Tetragonal Nb5MoSn2 from first principles

The starting structure is a guess, made by putting other elements into another crystal's structure, and relaxing or resizing it with learned potentials.

How was it computed?
We optimised the atoms and lattice with plane-wave r2SCAN in our DFT code, keeping the symmetry. For comparison we relaxed it with PBEsol (our DFT code), the machine-learned potential MACE-MPA-0 and the hybrid HSE06 (our DFT code).

Computing times, on virtual CPUs of a shared AMD EPYC server
Method | k-points | One run
r2SCAN (our DFT code) | 7×7×7 | 1.9 min on 1 CPU
r2SCAN (VASP) | 7×7×7 | not given
PBEsol (our DFT code) | 7×7×7 | 62 s on 1 CPU
r2SCAN+D3(BJ)-ATM (our DFT code) | 7×7×7 | 47 s on 1 CPU
HSE06 (our DFT code) | 7×7×7 | 2.4 min on 12 CPUs
MACE-MPA-0 | n/a | under 1 s on 1 CPU
One run is the wall time to compute the 8-atom cell from scratch, at fixed geometry with those k-points, plus any analysis of its bands, orbitals and charges, which differs between methods.

HSE06 tends to make a metal's bands too wide and its moments too large, so a GGA is often nearer to measurement. The density of states is a broadened average over interpolated bands, and can be 20% or more from the value at the Fermi level itself. The k-mesh alone can make changes of about 3% in the density of states, so its trend here is hardly resolved.

Where are the atoms?
The crystal is tetragonal (P-4m2). Its primitive cell in extended XYZ format, in Å:
8
Lattice="5.2566 0 0 0 5.2566 0 0 0 5.2803" pbc="T T T"
Nb 0 0 0
Nb 2.628 1.304 1.33
Nb 1.304 2.628 3.95
Nb 2.628 3.953 1.33
Nb 3.953 2.628 3.95
Mo 0 0 2.64
Sn 2.628 0 3.96
Sn 0 2.628 1.32

What is known of its stability?
At 0 K, HSE06 finds it unstable, with imaginary vibration at the zone centre (down to 45i cm⁻¹).

What does the calculation predict?
Formation energy (eV/atom): r2SCAN gives −0.214, PBEsol gives −0.215, MACE-MPA-0 gives −0.194, HSE06 gives −0.250
Bulk modulus (GPa): PBEsol gives 187, MACE-MPA-0 gives 155
Density of states within 0.4 eV of E_F (states/eV per atom): r2SCAN gives 0.97, PBEsol gives 1.02, HSE06 gives 0.80